Relaxed structures: AgIn3P2Te2

The amount of Ge in AgIn3P2Te2 was varied, by putting it in place of one P atom in cells of 32 and 16 atoms. In each cell the atoms and the lattice relaxed.

AgIn3P2Te2 (P-4m2), relaxed in MS-PBEl (VASP):
{"group": "P-4m2", "cell": {"a": 4.34, "c": 12.667}, "sites": [["Ag", "1a", 0, 0, 0], ["In", "1d", 0, 0, 0.5], ["In", "2f", 0.5, 0.5, 0.2732], ["P", "2g", 0, 0.5, 0.3865], ["Te", "2g", 0, 0.5, 0.8671]]}

AgIn3P2Te2 (P-4m2), relaxed in LDA (CP2K):
{"group": "P-4m2", "cell": {"a": 4.281, "c": 12.446}, "sites": [["Ag", "1a", 0, 0, 0], ["In", "1d", 0, 0, 0.5], ["In", "2f", 0.5, 0.5, 0.2748], ["P", "2g", 0, 0.5, 0.3872], ["Te", "2g", 0, 0.5, 0.8666]]}

Ge substituting for P in AgIn3P2Te2 (P-4m2), 12.5% Ge, relaxed in r2SCAN (our DFT code):
32
Lattice="0 8.658 0 -8.6256 0 0 4.3128 -4.329 12.7628" pbc="T T T"
Ag 0 4.365 0.054
Ag 0 8.622 0.054
Te -6.425 -0.023 1.717
Te -2.201 -0.023 1.717
Te -6.425 4.352 1.717
Te -2.201 4.352 1.717
In -6.472 2.164 3.505
In -2.154 2.164 3.505
In -6.481 6.493 3.544
In -2.145 6.493 3.544
P -4.313 2.164 4.92
Ge 0 2.164 4.954
P -4.313 6.493 4.951
P 0 6.493 4.979
In -4.313 0.008 6.373
In 0 0.002 6.393
In -4.313 4.321 6.373
In 0 4.327 6.393
P -2.175 -0.03 7.834
P 2.175 -0.03 7.834
P -2.175 4.359 7.834
P 2.175 4.359 7.834
In -2.182 2.164 9.197
In 2.182 2.164 9.197
In -2.206 -2.164 9.273
In 2.206 -2.164 9.273
Te 0 -2.164 11.019
Te -4.313 2.164 11.025
Te 0 2.164 10.955
Te -4.313 -2.164 11.126
Ag 0 0.026 12.698
Ag 0 4.303 12.698

Ge substituting for P in AgIn3P2Te2 (P-4m2), 12.5% Ge, relaxed in PBEsol (our DFT code):
32
Lattice="0 8.6162 0 -8.5791 0 0 4.2895 -4.3081 12.6033" pbc="T T T"
Ag 0 4.344 0.054
Ag 0 8.58 0.054
Te -6.388 -0.024 1.657
Te -2.191 -0.024 1.657
Te -6.388 4.332 1.657
Te -2.191 4.332 1.657
In -6.434 2.154 3.439
In -2.145 2.154 3.439
In -6.446 6.462 3.481
In -2.134 6.462 3.481
P -4.29 2.154 4.846
Ge 0 2.154 4.882
P -4.29 6.462 4.881
P 0 6.462 4.909
In -4.29 0.009 6.292
In 0 -0.001 6.317
In -4.29 4.299 6.292
In 0 4.309 6.317
P -2.163 -0.03 7.746
P 2.163 -0.03 7.746
P -2.163 4.338 7.746
P 2.163 4.338 7.746
In -2.171 2.154 9.099
In 2.171 2.154 9.099
In -2.2 -2.154 9.177
In 2.2 -2.154 9.177
Te 0 -2.154 10.918
Te -4.29 2.154 10.93
Te 0 2.154 10.855
Te -4.29 -2.154 11.036
Ag 0 0.024 12.533
Ag 0 4.284 12.533

Ge substituting for P in AgIn3P2Te2 (P-4m2), 12.5% Ge, relaxed in MS-PBEl (VASP):
32
Lattice="0 8.6987 0 -8.6654 0 0 4.3327 -4.3494 12.7261" pbc="T T T"
Ag 0 4.376 0.048
Ag 0 8.673 0.048
Te -6.458 -0.029 1.671
Te -2.208 -0.029 1.671
Te -6.458 4.379 1.671
Te -2.208 4.379 1.671
In -6.479 2.175 3.453
In -2.186 2.175 3.453
In -6.517 6.524 3.516
In -2.149 6.524 3.516
P -4.333 2.175 4.903
Ge 0 2.175 4.863
P -4.333 6.524 4.93
P 0 6.524 4.962
In -4.333 0.005 6.37
In 0 0.028 6.351
In -4.333 4.344 6.37
In 0 4.321 6.351
P -2.175 -0.025 7.826
P 2.175 -0.025 7.826
P -2.175 4.374 7.826
P 2.175 4.374 7.826
In -2.182 2.175 9.207
In 2.182 2.175 9.207
In -2.206 -2.175 9.275
In 2.206 -2.175 9.275
Te 0 -2.175 11.044
Te -4.333 2.175 11.038
Te 0 2.175 10.98
Te -4.333 -2.175 11.127
Ag 0 0.026 12.673
Ag 0 4.324 12.673

Ge substituting for P in AgIn3P2Te2 (P-4m2), 12.5% Ge, relaxed in HSE06 (our DFT code):
32
Lattice="0 8.6395 0 -8.6156 0 0 4.3078 -4.3198 12.8052" pbc="T T T"
Ag 0 4.356 0.05
Ag 0 8.603 0.05
Te -6.417 -0.022 1.741
Te -2.199 -0.022 1.741
Te -6.417 4.342 1.741
Te -2.199 4.342 1.741
In -6.459 2.16 3.52
In -2.156 2.16 3.52
In -6.473 6.48 3.559
In -2.143 6.48 3.559
P -4.308 2.16 4.943
Ge 0 2.16 4.975
P -4.308 6.48 4.969
P 0 6.48 4.995
In -4.308 0.006 6.396
In 0 -0.003 6.419
In -4.308 4.314 6.396
In 0 4.322 6.419
P -2.173 -0.03 7.858
P 2.173 -0.03 7.858
P -2.173 4.35 7.858
P 2.173 4.35 7.858
In -2.178 2.16 9.223
In 2.178 2.16 9.223
In -2.201 -2.16 9.301
In 2.201 -2.16 9.301
Te 0 -2.16 11.038
Te -4.308 2.16 11.041
Te 0 2.16 10.974
Te -4.308 -2.16 11.139
Ag 0 0.029 12.739
Ag 0 4.291 12.739

Ge substituting for P in AgIn3P2Te2 (P-4m2), 12.5% Ge, relaxed in LDA (CP2K):
32
Lattice="0 8.5633 0 -8.5278 0 0 4.2639 -4.2817 12.5293" pbc="T T T"
Ag 0 4.317 0.049
Ag 0 8.528 0.049
Te -6.353 -0.021 1.656
Te -2.175 -0.021 1.656
Te -6.353 4.303 1.656
Te -2.175 4.303 1.656
In -6.402 2.141 3.429
In -2.126 2.141 3.429
In -6.408 6.422 3.465
In -2.12 6.422 3.465
P -4.264 2.141 4.817
Ge 0 2.141 4.858
P -4.264 6.422 4.854
P 0 6.422 4.884
In -4.264 0.01 6.254
In 0 0.003 6.276
In -4.264 4.272 6.254
In 0 4.278 6.276
P -2.149 -0.029 7.696
P 2.149 -0.029 7.696
P -2.149 4.311 7.696
P 2.149 4.311 7.696
In -2.157 2.141 9.041
In 2.157 2.141 9.041
In -2.184 -2.141 9.117
In 2.184 -2.141 9.117
Te 0 -2.141 10.849
Te 0 2.141 10.787
Te -4.264 2.141 10.858
Te -4.264 -2.141 10.961
Ag 0 0.024 12.464
Ag 0 4.257 12.464

Ge substituting for P in AgIn3P2Te2 (P-4m2), 25% Ge, relaxed in r2SCAN (our DFT code):
16
Lattice="-4.3144 4.3304 0 -4.3144 -4.3304 0 0 -4.3304 12.8287" pbc="T T T"
Te -6.472 0 1.706
Te -2.157 0 1.706
In -6.484 -2.165 3.551
In -2.144 -2.165 3.551
Ge -4.314 -2.165 4.983
P -4.314 2.165 4.974
In -4.314 -4.342 6.417
In -4.314 0.012 6.417
P -6.472 -4.33 7.89
P -2.157 -4.33 7.89
In -6.438 -2.165 9.277
In -2.19 -2.165 9.277
Te -4.314 -6.496 11.052
Te -4.314 -2.165 11.13
Ag -4.314 -8.624 12.819
Ag -4.314 -4.368 12.819

Ge substituting for P in AgIn3P2Te2 (P-4m2), 25% Ge, relaxed in PBEsol (our DFT code):
16
Lattice="-4.296 4.3088 0 -4.296 -4.3088 0 0 -4.3088 12.6578" pbc="T T T"
Te -6.444 0 1.646
Te -2.148 0 1.646
In -6.46 -2.154 3.482
In -2.132 -2.154 3.482
Ge -4.296 -2.154 4.907
P -4.296 2.154 4.897
In -4.296 -4.326 6.334
In -4.296 0.017 6.334
P -6.444 -4.309 7.793
P -2.148 -4.309 7.793
In -6.407 -2.154 9.174
In -2.185 -2.154 9.174
Te -4.296 -6.463 10.941
Te -4.296 -2.154 11.027
Ag -4.296 -8.58 12.645
Ag -4.296 -4.347 12.645

Ge substituting for P in AgIn3P2Te2 (P-4m2), 25% Ge, relaxed in r2SCAN+rVV10 (VASP):
16
Lattice="-4.2921 4.3093 0 -4.2921 -4.3093 0 0 -4.3093 12.7726" pbc="T T T"
Te -6.438 0 1.69
Te -2.146 0 1.69
In -6.451 -2.155 3.533
In -2.133 -2.155 3.533
Ge -4.292 -2.155 4.96
P -4.292 2.155 4.951
In -4.292 -4.322 6.389
In -4.292 0.013 6.389
P -6.438 -4.309 7.857
P -2.146 -4.309 7.857
In -6.402 -2.155 9.239
In -2.183 -2.155 9.239
Te -4.292 -6.464 11.009
Te -4.292 -2.155 11.095
Ag -4.292 -8.577 12.761
Ag -4.292 -4.351 12.761

Ge substituting for P in AgIn3P2Te2 (P-4m2), 25% Ge, relaxed in MS-PBEl (VASP):
16
Lattice="-4.3367 4.3448 0 -4.3367 -4.3448 0 0 -4.3448 12.7925" pbc="T T T"
Ag -4.337 -4.324 0
Ag -4.337 -0.021 0
Te -6.505 0 1.662
Te -2.168 0 1.662
In -6.539 -2.172 3.511
In -2.135 -2.172 3.511
Ge -4.337 -2.172 4.895
P -4.337 2.172 4.964
In -4.337 -4.331 6.391
In -4.337 -0.014 6.391
P -6.505 -4.345 7.882
P -2.168 -4.345 7.882
In -6.487 -2.172 9.287
In -2.187 -2.172 9.287
Te -4.337 -6.517 11.086
Te -4.337 -2.172 11.136

Ge substituting for P in AgIn3P2Te2 (P-4m2), 25% Ge, relaxed in LDA (CP2K):
16
Lattice="-4.2677 4.2798 0 -4.2677 -4.2798 0 0 -4.2798 12.5879" pbc="T T T"
Te -6.402 0 1.649
Te -2.134 0 1.649
In -6.411 -2.14 3.473
In -2.124 -2.14 3.473
Ge -4.268 -2.14 4.885
P -4.268 2.14 4.872
In -4.268 -4.293 6.294
In -4.268 0.013 6.294
P -6.402 -4.28 7.743
P -2.134 -4.28 7.743
In -6.366 -2.14 9.116
In -2.17 -2.14 9.116
Te -4.268 -6.42 10.874
Te -4.268 -2.14 10.957
Ag -4.268 -8.523 12.576
Ag -4.268 -4.316 12.576
